Relaxed structures from a DFT study of Sc in place of Ga at the 180° domain wall on (21-30) in wurtzite GaN

They can include metastable forms and reference structures, such as a clean host or a free molecule. Learned potentials proposed many of the starting structures, and made any amorphous part.

The defect with the wall at one place (Ga107N108Sc), relaxed in r2SCAN+rVV10:
216
Lattice="10.3488 0 0 0 8.4054 0 -0.0001 2.9988 28.1843" pbc="T T T"
N 2.779 0.242 0.396
N 7.952 0.244 0.399
Ga 4.755 0.259 0.404
Ga 9.927 0.259 0.411
N 0.192 2.03 0.75
Ga 2.167 2.011 0.75
N 5.364 2.03 0.747
Ga 7.34 2.013 0.75
N 2.774 5.656 1.445
N 7.947 5.657 1.446
Ga 4.753 5.661 1.456
Ga 9.927 5.661 1.459
N 0.206 7.45 1.768
Ga 2.145 7.441 1.753
Ga 7.318 7.442 1.754
N 5.38 7.451 1.765
N 2.789 2.65 2.459
Ga 4.731 2.648 2.453
Ga 9.905 2.649 2.455
N 7.963 2.651 2.46
N 0.203 4.441 2.807
Ga 2.145 4.446 2.796
N 5.377 4.441 2.805
Ga 7.319 4.447 2.797
N 2.784 8.051 3.492
Ga 4.73 8.055 3.499
N 7.958 8.052 3.493
Ga 9.905 8.055 3.501
N 0.197 1.447 3.843
Ga 2.145 1.443 3.843
N 5.372 1.448 3.842
Ga 7.32 1.444 3.843
N 2.784 5.046 4.532
Ga 4.731 5.046 4.538
N 7.959 5.046 4.533
Ga 9.906 5.046 4.538
N 0.198 6.847 4.876
Ga 2.147 6.848 4.875
N 5.372 6.847 4.876
Ga 7.321 6.848 4.875
N 2.785 2.046 5.574
Ga 4.734 2.045 5.576
N 7.959 2.046 5.575
Ga 9.909 2.045 5.576
N 0.197 3.847 5.918
Ga 2.144 3.847 5.913
N 5.372 3.847 5.918
Ga 7.319 3.847 5.913
N 2.785 7.446 6.608
Ga 4.732 7.45 6.608
N 7.959 7.446 6.608
Ga 9.907 7.45 6.606
N 0.197 0.841 6.958
Ga 2.143 0.838 6.952
N 5.371 0.842 6.959
Ga 7.318 0.839 6.952
N 2.79 4.452 7.645
N 7.964 4.452 7.645
Ga 4.733 4.446 7.655
Ga 9.907 4.447 7.653
N 0.202 6.243 7.987
Ga 2.144 6.244 7.996
N 5.376 6.243 7.991
Ga 7.317 6.245 7.996
N 2.794 1.442 8.686
N 7.968 1.443 8.686
Ga 4.732 1.451 8.699
Ga 9.907 1.451 8.697
N 0.188 3.235 9.002
Ga 2.167 3.231 8.993
N 5.361 3.236 9.006
Ga 7.34 3.232 8.994
N 2.779 6.862 9.702
Ga 4.755 6.881 9.701
N 7.951 6.865 9.701
Ga 9.927 6.883 9.694
Ga 2.168 8.633 10.047
Ga 7.341 8.635 10.047
N 0.193 8.65 10.052
N 5.365 8.651 10.056
N 2.232 3.843 10.836
N 7.406 3.844 10.837
Ga 0.257 3.859 10.839
Ga 5.431 3.86 10.845
Ga 2.846 5.612 11.187
N 4.821 5.631 11.187
Ga 8.019 5.614 11.185
N 9.995 5.63 11.174
Ga 0.257 9.262 11.894
N 2.237 9.257 11.887
Ga 5.432 9.262 11.899
N 7.411 9.258 11.887
Ga 2.866 2.637 12.194
N 4.805 2.647 12.208
Ga 8.04 2.638 12.193
N 9.978 2.646 12.199
Ga 5.455 6.25 12.892
Ga 0.283 6.251 12.873
N 2.224 6.251 12.896
N 7.395 6.252 12.895
Ga 2.867 8.047 13.239
N 4.809 8.042 13.25
Ga 8.039 8.046 13.237
N 9.983 8.038 13.239
Ga 0.279 3.249 13.932
N 2.226 3.246 13.934
N 7.402 3.247 13.935
Ga 5.455 3.25 13.942
Ga 2.866 5.045 14.281
N 4.813 5.049 14.282
Ga 8.041 5.047 14.278
N 9.989 5.053 14.252
Ga 0.281 8.639 14.97
N 2.228 8.645 14.976
Ga 5.454 8.647 14.982
N 7.401 8.645 14.975
Ga 2.864 2.043 15.317
N 4.813 2.043 15.321
Ga 8.038 2.04 15.316
N 9.988 2.027 15.299
N 2.23 5.647 16.015
Ga 0.278 5.65 15.979
Ga 5.451 5.653 16.012
N 7.395 5.656 16.005
Ga 2.862 7.45 16.366
N 9.992 7.45 16.366
N 4.811 7.45 16.368
Ga 8.04 7.451 16.364
Ga 0.279 2.637 17.023
N 2.231 2.646 17.054
Ga 5.451 2.639 17.057
N 7.394 2.634 17.052
N 9.953 4.417 17.29
Ga 2.888 4.445 17.399
N 4.837 4.446 17.403
Ga 8.02 4.438 17.374
N 2.229 8.049 18.104
Ga 0.277 8.082 18.098
Ga 5.452 8.054 18.099
N 7.397 8.056 18.093
Ga 2.862 9.853 18.449
N 4.81 9.852 18.45
Ga 8.042 9.855 18.447
N 9.993 9.88 18.443
Sc 0.233 5.045 19.142
N 2.303 5.045 19.143
Ga 5.465 5.045 19.144
N 7.438 5.044 19.143
Ga 2.887 6.854 19.493
N 4.837 6.853 19.493
Ga 8.021 6.879 19.499
N 9.955 6.963 19.515
Ga 0.275 10.423 20.208
N 2.228 10.446 20.189
Ga 5.452 10.44 20.186
N 7.397 10.433 20.186
Ga 2.887 3.84 20.538
N 4.837 3.842 20.537
Ga 8.021 3.824 20.558
N 9.954 3.773 20.626
N 2.231 7.445 21.228
Ga 5.451 7.448 21.236
N 7.395 7.447 21.241
Ga 0.279 7.462 21.251
Ga 2.865 9.248 21.58
N 4.812 9.249 21.58
Ga 8.041 9.246 21.583
N 9.989 9.245 21.607
Ga 0.277 4.426 22.307
N 2.23 4.44 22.27
Ga 5.451 4.444 22.277
N 7.395 4.444 22.283
Ga 2.863 6.243 22.617
N 4.811 6.244 22.618
Ga 8.041 6.243 22.62
N 9.992 6.238 22.622
N 2.227 9.847 23.315
Ga 5.451 9.848 23.315
N 7.401 9.849 23.316
Ga 0.277 9.852 23.332
Ga 2.868 3.242 23.657
N 4.814 3.244 23.661
Ga 8.042 3.243 23.663
N 9.988 3.241 23.694
Ga 5.453 6.846 24.349
Ga 0.278 6.846 24.355
N 2.227 6.842 24.351
N 7.402 6.842 24.352
Ga 2.868 8.64 24.694
N 4.815 8.645 24.7
Ga 8.042 8.641 24.695
N 9.989 8.642 24.709
Ga 0.281 3.845 25.417
N 2.224 3.849 25.39
Ga 5.453 3.844 25.398
N 7.395 3.85 25.392
Ga 2.869 5.642 25.741
N 4.81 5.641 25.734
Ga 8.042 5.642 25.743
N 9.984 5.641 25.742
N 2.219 9.244 26.429
N 7.393 9.245 26.43
Ga 0.28 9.253 26.447
Ga 5.454 9.254 26.44
Ga 2.847 11.034 26.738
N 4.825 11.039 26.749
Ga 8.02 11.035 26.741
N 10 11.037 26.761
Ga 0.257 6.28 27.45
N 2.233 6.26 27.448
Ga 5.431 6.279 27.445
N 7.407 6.261 27.448
Ga 2.845 8.031 27.79
N 4.82 8.048 27.797
Ga 8.019 8.032 27.792
N 9.994 8.048 27.802

The defect with the wall at one place (Ga107N108Sc), relaxed in r2SCAN+rVV10:
216
Lattice="10.3488 0 0 0 8.4054 0 -0.0001 2.9988 28.1843" pbc="T T T"
N 2.782 0.243 0.387
N 7.956 0.242 0.386
Ga 4.757 0.259 0.395
Ga 9.932 0.258 0.389
N 0.194 2.029 0.723
Ga 2.17 2.013 0.735
N 5.368 2.03 0.736
Ga 7.342 2.011 0.737
N 2.777 5.657 1.437
Ga 4.756 5.661 1.448
N 7.951 5.656 1.436
Ga 9.931 5.661 1.443
Ga 2.148 7.443 1.743
Ga 7.322 7.442 1.743
N 0.21 7.45 1.748
N 5.383 7.451 1.757
Ga 4.733 2.649 2.441
N 2.793 2.651 2.444
N 7.964 2.651 2.446
Ga 9.905 2.65 2.423
N 0.206 4.437 2.789
Ga 2.149 4.446 2.787
N 5.379 4.441 2.799
Ga 7.322 4.446 2.788
N 2.786 8.052 3.484
Ga 4.733 8.055 3.492
N 7.962 8.051 3.483
Ga 9.909 8.054 3.482
Ga 2.147 1.446 3.827
N 5.375 1.448 3.831
Ga 7.322 1.444 3.831
N 0.199 1.452 3.802
N 2.787 5.044 4.524
Ga 4.734 5.046 4.531
N 7.96 5.044 4.526
Ga 9.907 5.038 4.519
N 0.2 6.832 4.848
Ga 2.15 6.845 4.865
N 5.375 6.848 4.87
Ga 7.324 6.847 4.867
Ga 9.911 2.049 5.528
N 7.958 2.046 5.565
N 2.793 2.056 5.555
Ga 4.736 2.052 5.561
N 0.196 3.849 5.916
Ga 2.147 3.85 5.914
N 5.377 3.849 5.917
Ga 7.326 3.849 5.916
N 2.793 7.438 6.602
Ga 4.737 7.443 6.606
Ga 9.91 7.441 6.572
N 7.957 7.45 6.603
N 0.235 0.816 6.84
Ga 2.168 0.837 6.924
Ga 7.3 0.845 6.949
N 5.351 0.846 6.952
N 2.791 4.456 7.643
Ga 4.736 4.453 7.648
Ga 9.911 4.481 7.647
N 7.959 4.449 7.653
N 0.195 6.28 7.992
Ga 2.146 6.254 7.996
N 5.378 6.252 7.999
Ga 7.326 6.253 7.998
N 2.751 1.443 8.692
Ga 4.723 1.444 8.693
N 7.884 1.444 8.692
Sc 9.954 1.444 8.691
Ga 2.167 3.278 9.048
N 5.351 3.252 9.043
Ga 7.301 3.253 9.042
N 0.233 3.362 9.064
N 2.791 6.832 9.735
Ga 4.736 6.839 9.736
N 7.96 6.846 9.738
Ga 9.913 6.823 9.757
Ga 2.167 8.629 10.107
N 5.351 8.646 10.086
Ga 7.301 8.645 10.087
N 0.234 8.578 10.175
N 2.793 3.847 10.791
Ga 4.737 3.847 10.786
N 7.957 3.844 10.778
Ga 9.909 3.861 10.8
Ga 2.147 5.645 11.133
N 5.375 5.648 11.129
Ga 7.323 5.647 11.129
N 0.199 5.645 11.157
N 2.793 9.249 11.832
Ga 4.737 9.248 11.827
N 7.958 9.244 11.819
Ga 9.911 9.231 11.856
N 0.196 2.637 12.172
Ga 2.147 2.642 12.169
N 5.377 2.643 12.168
Ga 7.325 2.642 12.167
N 2.787 6.248 12.865
Ga 4.737 6.247 12.865
N 7.961 6.247 12.865
Ga 9.911 6.251 12.882
N 0.2 8.046 13.243
Ga 2.146 8.048 13.212
N 5.374 8.048 13.21
Ga 7.32 8.047 13.207
N 2.786 3.242 13.902
Ga 4.735 3.246 13.899
N 7.961 3.241 13.9
Ga 9.91 3.245 13.905
Ga 2.146 5.04 14.245
N 5.372 5.044 14.249
Ga 7.32 5.04 14.243
N 0.199 5.041 14.258
Ga 4.735 8.649 14.947
N 2.793 8.654 14.942
N 7.964 8.654 14.939
Ga 9.907 8.649 14.966
N 0.204 2.041 15.291
Ga 2.146 2.041 15.293
N 5.378 2.04 15.284
Ga 7.319 2.041 15.291
N 2.795 5.645 15.979
N 7.969 5.644 15.978
Ga 4.734 5.653 15.99
Ga 9.908 5.652 15.996
N 0.188 7.436 16.31
Ga 2.168 7.434 16.291
N 5.363 7.438 16.299
Ga 7.341 7.433 16.288
N 2.781 2.661 16.998
Ga 4.756 2.678 16.994
N 7.955 2.659 16.997
Ga 9.931 2.679 16.999
Ga 2.169 4.431 17.341
N 5.368 4.447 17.347
Ga 7.343 4.43 17.34
N 0.194 4.447 17.352
N 2.236 8.047 18.133
N 7.409 8.045 18.13
Ga 0.261 8.063 18.145
Ga 5.434 8.063 18.138
Ga 2.848 9.816 18.484
N 4.824 9.834 18.481
Ga 8.021 9.814 18.483
N 9.997 9.833 18.484
Ga 0.261 5.059 19.193
N 2.241 5.055 19.18
Ga 5.435 5.059 19.19
N 7.414 5.054 19.179
Ga 2.87 6.84 19.488
N 4.808 6.849 19.499
Ga 8.043 6.84 19.487
N 9.982 6.848 19.502
Ga 0.283 10.452 20.189
N 2.225 10.454 20.194
Ga 5.458 10.452 20.187
N 7.399 10.453 20.193
Ga 2.869 3.845 20.53
N 4.812 3.839 20.539
Ga 8.043 3.844 20.53
N 9.986 3.839 20.541
N 2.23 7.45 21.226
N 7.404 7.449 21.226
Ga 0.283 7.453 21.234
Ga 5.458 7.453 21.233
Ga 2.869 9.247 21.577
Ga 8.043 9.247 21.576
N 4.817 9.251 21.576
N 9.991 9.251 21.576
Ga 0.282 4.444 22.272
N 2.23 4.444 22.267
Ga 5.457 4.444 22.271
N 7.404 4.444 22.266
Ga 2.867 6.246 22.609
N 4.817 6.245 22.61
Ga 8.041 6.246 22.608
N 9.991 6.245 22.61
Ga 0.279 9.849 23.31
N 2.229 9.85 23.308
Ga 5.454 9.849 23.31
N 7.404 9.849 23.308
Ga 2.87 3.245 23.647
Ga 8.044 3.245 23.647
N 4.817 3.245 23.652
N 9.991 3.245 23.651
Ga 0.281 6.848 24.34
N 2.229 6.844 24.342
Ga 5.456 6.848 24.342
N 7.404 6.844 24.342
Ga 2.87 8.642 24.686
N 4.817 8.645 24.693
Ga 8.045 8.642 24.686
N 9.991 8.645 24.692
Ga 0.281 3.845 25.387
Ga 5.456 3.845 25.389
N 7.398 3.85 25.378
N 2.224 3.851 25.379
Ga 2.871 5.643 25.73
N 4.812 5.641 25.725
Ga 8.044 5.642 25.73
N 9.986 5.641 25.721
N 2.22 9.246 26.42
N 7.394 9.245 26.42
Ga 0.281 9.254 26.43
Ga 5.456 9.254 26.433
Ga 2.848 11.036 26.728
N 4.827 11.04 26.739
Ga 8.021 11.035 26.727
N 10 11.039 26.735
Ga 0.261 6.281 27.428
N 2.237 6.263 27.435
Ga 5.434 6.279 27.435
N 7.41 6.261 27.436
Ga 2.848 8.033 27.781
N 4.823 8.049 27.79
Ga 8.02 8.031 27.78
N 9.995 8.048 27.785

The defect with the wall at one place (Ga107N108Sc), relaxed in r2SCAN+rVV10:
216
Lattice="10.3488 0 0 0 8.4054 0 -0.0001 2.9988 28.1843" pbc="T T T"
N 2.781 0.243 0.389
N 7.955 0.243 0.39
Ga 4.756 0.259 0.397
Ga 9.93 0.26 0.397
N 0.193 2.03 0.74
Ga 2.169 2.012 0.742
N 5.367 2.03 0.741
Ga 7.343 2.012 0.743
N 2.776 5.657 1.438
Ga 4.755 5.661 1.449
N 7.95 5.657 1.438
Ga 9.929 5.661 1.448
Ga 2.147 7.442 1.745
Ga 7.321 7.442 1.745
N 0.208 7.45 1.756
N 5.382 7.451 1.758
Ga 4.733 2.648 2.446
Ga 9.907 2.648 2.445
N 2.791 2.65 2.452
N 7.965 2.65 2.453
N 0.205 4.441 2.795
Ga 2.147 4.447 2.788
N 5.379 4.441 2.798
Ga 7.321 4.447 2.788
N 2.786 8.051 3.484
Ga 4.733 8.054 3.492
N 7.96 8.051 3.485
Ga 9.907 8.054 3.49
N 0.2 1.446 3.832
Ga 2.148 1.443 3.834
N 5.374 1.447 3.835
Ga 7.322 1.443 3.836
N 2.787 5.046 4.524
Ga 4.734 5.046 4.53
N 7.961 5.047 4.524
Ga 9.908 5.047 4.524
N 0.2 6.847 4.867
Ga 2.15 6.848 4.867
N 5.374 6.847 4.87
Ga 7.324 6.848 4.868
N 2.787 2.045 5.567
Ga 4.737 2.044 5.569
N 7.961 2.045 5.568
Ga 9.912 2.044 5.565
N 0.2 3.846 5.899
Ga 2.147 3.846 5.903
N 5.374 3.846 5.91
Ga 7.321 3.847 5.904
N 2.787 7.445 6.602
Ga 4.735 7.449 6.603
N 7.961 7.446 6.603
Ga 9.91 7.45 6.599
N 0.198 0.841 6.949
Ga 2.145 0.838 6.944
Ga 7.322 0.839 6.948
N 5.375 0.841 6.953
Ga 4.736 4.447 7.646
Ga 9.909 4.446 7.631
N 2.795 4.453 7.634
N 7.966 4.452 7.636
N 0.204 6.238 7.978
Ga 2.146 6.243 7.989
N 5.379 6.242 7.987
Ga 7.32 6.244 7.992
N 2.798 1.44 8.678
Ga 4.736 1.45 8.692
N 7.97 1.444 8.686
Ga 9.911 1.451 8.69
N 0.2 3.238 8.971
Ga 2.177 3.232 8.983
N 5.36 3.237 8.999
Ga 7.34 3.235 8.988
N 2.78 6.857 9.697
Ga 4.754 6.877 9.698
N 7.954 6.862 9.698
Ga 9.929 6.874 9.687
N 0.205 8.635 10.028
Ga 2.177 8.63 10.038
Ga 7.34 8.631 10.044
N 5.364 8.648 10.051
N 2.234 3.842 10.831
Ga 0.252 3.866 10.8
Ga 5.428 3.866 10.838
N 7.395 3.857 10.828
Ga 2.84 5.614 11.19
N 4.815 5.634 11.191
Ga 8.019 5.619 11.191
N 9.998 5.636 11.188
N 7.399 9.247 11.887
Ga 0.254 9.252 11.86
N 2.24 9.258 11.881
Ga 5.427 9.255 11.898
N 9.94 2.616 12.081
Ga 2.885 2.637 12.188
N 4.824 2.647 12.205
Ga 8.018 2.631 12.164
Ga 0.278 6.283 12.894
N 2.223 6.252 12.905
Ga 5.452 6.256 12.895
N 7.391 6.261 12.897
Ga 2.86 8.052 13.245
Ga 8.04 8.054 13.246
N 9.985 8.073 13.248
N 4.802 8.045 13.256
Sc 0.231 3.247 13.938
N 2.298 3.245 13.94
Ga 5.466 3.249 13.948
N 7.437 3.245 13.941
Ga 2.885 5.051 14.294
N 4.835 5.055 14.294
Ga 8.02 5.077 14.301
N 9.954 5.163 14.315
Ga 0.276 8.623 15.012
N 2.227 8.644 14.989
Ga 5.452 8.639 14.991
N 7.395 8.632 14.988
Ga 2.883 2.04 15.335
N 4.834 2.041 15.336
Ga 8.019 2.024 15.356
N 9.954 1.974 15.423
N 2.23 5.645 16.028
Ga 5.449 5.647 16.036
N 7.393 5.647 16.042
Ga 0.278 5.661 16.05
Ga 2.863 7.448 16.379
N 4.811 7.448 16.381
Ga 8.04 7.446 16.384
N 9.987 7.444 16.407
Ga 0.276 2.627 17.106
N 2.229 2.639 17.071
Ga 5.45 2.644 17.077
N 7.394 2.644 17.083
Ga 2.862 4.443 17.417
N 4.81 4.444 17.418
Ga 8.04 4.443 17.42
N 9.991 4.438 17.422
N 2.226 8.047 18.114
Ga 5.452 8.048 18.113
N 7.4 8.049 18.115
Ga 0.277 8.051 18.13
Ga 2.865 9.847 18.462
N 4.813 9.847 18.461
Ga 8.039 9.848 18.467
N 9.987 9.845 18.493
Ga 0.277 5.044 19.156
N 2.226 5.045 19.151
Ga 5.452 5.044 19.15
N 7.401 5.045 19.152
Ga 2.865 6.845 19.498
N 4.814 6.845 19.498
Ga 8.039 6.846 19.5
N 9.988 6.843 19.506
Ga 0.279 10.449 20.212
N 2.228 10.449 20.195
Ga 5.451 10.448 20.194
N 7.399 10.449 20.198
Ga 2.866 3.845 20.537
N 4.814 3.845 20.536
Ga 8.039 3.844 20.538
N 9.988 3.845 20.543
Ga 0.278 7.446 21.236
N 2.227 7.447 21.231
Ga 5.452 7.446 21.231
N 7.401 7.447 21.232
Ga 2.866 9.247 21.579
N 4.814 9.247 21.579
Ga 8.039 9.247 21.581
N 9.988 9.245 21.59
Ga 0.278 4.445 22.273
N 2.227 4.445 22.269
Ga 5.452 4.444 22.269
N 7.401 4.445 22.27
Ga 2.866 6.245 22.616
N 4.814 6.245 22.615
Ga 8.04 6.245 22.617
N 9.988 6.244 22.62
Ga 0.277 9.847 23.319
N 2.227 9.848 23.312
Ga 5.451 9.848 23.313
N 7.401 9.848 23.313
Ga 2.868 3.244 23.65
N 4.815 3.245 23.653
Ga 8.042 3.244 23.651
N 9.989 3.244 23.656
Ga 0.279 6.847 24.349
N 2.227 6.844 24.348
Ga 5.454 6.847 24.346
N 7.402 6.844 24.348
Ga 2.869 8.642 24.69
N 4.815 8.645 24.697
Ga 8.043 8.642 24.691
N 9.989 8.644 24.701
Ga 0.279 3.844 25.392
N 2.222 3.85 25.381
Ga 5.454 3.844 25.39
N 7.397 3.85 25.382
Ga 2.869 5.642 25.735
N 4.81 5.64 25.729
Ga 8.043 5.642 25.736
N 9.985 5.64 25.731
N 2.219 9.246 26.424
N 7.393 9.246 26.424
Ga 0.28 9.254 26.437
Ga 5.454 9.254 26.435
Ga 2.846 11.035 26.731
N 4.826 11.04 26.742
Ga 8.02 11.035 26.731
N 10 11.04 26.743
Ga 0.258 6.279 27.439
N 2.234 6.261 27.441
Ga 5.433 6.278 27.439
N 7.409 6.261 27.441
Ga 2.846 8.031 27.784
N 4.821 8.047 27.791
Ga 8.019 8.031 27.784
N 9.995 8.047 27.791

The defect with the wall at one place (Ga107N108Sc), relaxed in r2SCAN+rVV10:
216
Lattice="10.3488 0 0 0 8.4054 0 -0.0001 2.9988 28.1843" pbc="T T T"
N 2.78 0.243 0.39
N 7.954 0.243 0.39
Ga 4.755 0.259 0.397
Ga 9.929 0.26 0.397
N 0.192 2.03 0.739
Ga 2.168 2.012 0.742
N 5.366 2.03 0.74
Ga 7.341 2.012 0.742
N 2.775 5.656 1.439
Ga 4.754 5.661 1.45
N 7.948 5.657 1.438
Ga 9.928 5.661 1.448
Ga 2.146 7.441 1.745
Ga 7.319 7.442 1.745
N 0.207 7.45 1.756
N 5.381 7.451 1.758
Ga 4.731 2.649 2.445
Ga 9.905 2.649 2.444
N 2.789 2.651 2.451
N 7.964 2.651 2.451
N 0.203 4.441 2.796
Ga 2.146 4.447 2.79
N 5.377 4.441 2.799
Ga 7.32 4.447 2.789
N 2.784 8.05 3.485
Ga 4.731 8.054 3.492
N 7.958 8.051 3.485
Ga 9.905 8.054 3.49
N 0.198 1.446 3.83
Ga 2.146 1.443 3.833
N 5.372 1.447 3.833
Ga 7.32 1.443 3.833
N 2.785 5.046 4.526
Ga 4.731 5.048 4.53
N 7.959 5.047 4.525
Ga 9.906 5.048 4.525
N 0.198 6.848 4.869
Ga 2.148 6.848 4.869
N 5.372 6.848 4.872
Ga 7.322 6.849 4.869
N 2.785 2.045 5.563
Ga 4.734 2.044 5.565
N 7.959 2.046 5.563
Ga 9.908 2.044 5.561
N 0.199 3.843 5.9
Ga 2.147 3.845 5.909
N 5.371 3.845 5.91
Ga 7.32 3.847 5.907
N 2.785 7.447 6.606
Ga 4.735 7.449 6.608
N 7.959 7.449 6.604
Ga 9.909 7.448 6.604
N 0.197 0.844 6.944
Ga 2.144 0.844 6.944
N 5.373 0.845 6.95
Ga 7.32 0.845 6.945
N 2.785 4.442 7.642
Ga 4.731 4.449 7.64
N 7.959 4.446 7.637
Ga 9.907 4.447 7.625
N 0.196 6.241 7.984
Ga 2.143 6.24 7.984
N 5.371 6.246 7.992
Ga 7.318 6.243 7.983
N 2.791 1.449 8.675
Ga 4.733 1.445 8.686
Ga 9.91 1.442 8.683
N 7.966 1.452 8.679
N 0.204 3.243 9.001
Ga 2.146 3.242 9.033
N 5.373 3.242 9.022
Ga 7.313 3.246 9.023
N 2.793 6.837 9.721
N 7.968 6.849 9.718
Ga 9.909 6.846 9.724
Ga 4.73 6.854 9.732
N 0.2 8.624 10.018
Ga 2.178 8.63 10.024
N 5.358 8.641 10.04
Ga 7.339 8.637 10.028
N 2.785 3.856 10.741
Ga 4.763 3.882 10.736
N 7.932 3.877 10.728
Ga 9.908 3.884 10.693
N 0.189 5.646 11.094
Ga 2.167 5.625 11.088
Ga 7.333 5.645 11.083
N 5.359 5.655 11.095
Ga 0.259 9.25 11.848
N 2.241 9.244 11.87
N 7.399 9.24 11.874
Ga 5.431 9.258 11.883
N 9.969 2.596 12.113
Ga 2.873 2.605 12.228
N 4.851 2.634 12.224
Ga 8.002 2.61 12.199
Ga 0.257 6.293 12.935
N 2.239 6.253 12.929
Ga 5.43 6.268 12.939
N 7.405 6.267 12.922
Ga 2.863 8.042 13.238
Ga 8.044 8.049 13.238
N 9.985 8.08 13.245
N 4.8 8.055 13.253
Sc 0.237 3.248 13.937
N 2.301 3.244 13.946
Ga 5.471 3.248 13.941
N 7.435 3.249 13.947
N 4.831 5.047 14.298
Ga 2.887 5.051 14.288
Ga 8.021 5.079 14.294
N 9.949 5.159 14.321
Ga 0.279 8.628 15.011
N 2.23 8.646 14.985
Ga 5.455 8.645 14.991
N 7.398 8.635 14.983
Ga 2.888 2.036 15.342
N 4.837 2.044 15.338
Ga 8.024 2.022 15.361
N 9.956 1.975 15.426
N 2.232 5.642 16.028
Ga 5.453 5.647 16.041
N 7.395 5.646 16.042
Ga 0.281 5.661 16.055
Ga 2.864 7.446 16.376
N 4.813 7.448 16.377
Ga 8.041 7.446 16.38
N 9.989 7.445 16.404
Ga 0.278 2.627 17.107
N 2.231 2.639 17.073
Ga 5.452 2.644 17.078
N 7.396 2.645 17.084
Ga 2.864 4.443 17.418
N 4.811 4.444 17.42
Ga 8.041 4.444 17.42
N 9.992 4.438 17.424
N 2.228 8.046 18.112
Ga 5.453 8.048 18.111
N 7.402 8.049 18.113
Ga 0.279 8.052 18.128
Ga 2.867 9.846 18.463
N 4.814 9.847 18.462
Ga 8.041 9.847 18.467
N 9.988 9.844 18.494
Ga 0.278 5.044 19.157
N 2.227 5.044 19.151
Ga 5.454 5.045 19.152
N 7.403 5.045 19.153
Ga 2.866 6.845 19.497
N 4.815 6.846 19.497
Ga 8.04 6.846 19.498
N 9.989 6.843 19.505
Ga 0.28 10.449 20.213
N 2.229 10.448 20.196
Ga 5.453 10.448 20.194
N 7.401 10.449 20.198
Ga 2.867 3.844 20.537
N 4.815 3.844 20.537
Ga 8.04 3.844 20.538
N 9.989 3.845 20.544
Ga 0.279 7.446 21.236
N 2.228 7.446 21.23
Ga 5.453 7.447 21.23
N 7.402 7.447 21.231
Ga 2.867 9.246 21.58
N 4.815 9.246 21.579
Ga 8.04 9.247 21.581
N 9.989 9.244 21.59
Ga 0.279 4.445 22.274
N 2.228 4.445 22.269
Ga 5.453 4.444 22.269
N 7.402 4.445 22.27
Ga 2.867 6.245 22.615
N 4.815 6.245 22.615
Ga 8.04 6.245 22.616
N 9.989 6.244 22.619
Ga 0.278 9.847 23.32
N 2.228 9.848 23.313
Ga 5.452 9.848 23.313
N 7.401 9.848 23.313
Ga 2.868 3.244 23.65
N 4.815 3.245 23.654
Ga 8.042 3.244 23.651
N 9.99 3.244 23.657
Ga 0.279 6.848 24.349
N 2.228 6.844 24.347
Ga 5.454 6.847 24.345
N 7.402 6.844 24.348
Ga 2.869 8.641 24.691
N 4.815 8.645 24.697
Ga 8.043 8.642 24.691
N 9.989 8.644 24.701
Ga 0.279 3.844 25.392
N 2.222 3.85 25.382
Ga 5.454 3.844 25.39
N 7.396 3.85 25.382
Ga 2.869 5.642 25.735
N 4.81 5.64 25.729
Ga 8.043 5.642 25.735
N 9.984 5.64 25.73
N 2.219 9.245 26.424
N 7.393 9.246 26.424
Ga 0.28 9.254 26.438
Ga 5.454 9.254 26.436
Ga 2.846 11.035 26.731
N 4.825 11.04 26.742
Ga 8.02 11.035 26.731
N 10 11.04 26.743
Ga 0.258 6.279 27.439
N 2.234 6.261 27.44
Ga 5.432 6.279 27.438
N 7.408 6.261 27.44
Ga 2.845 8.031 27.784
N 4.82 8.048 27.791
Ga 8.019 8.031 27.784
N 9.994 8.047 27.792
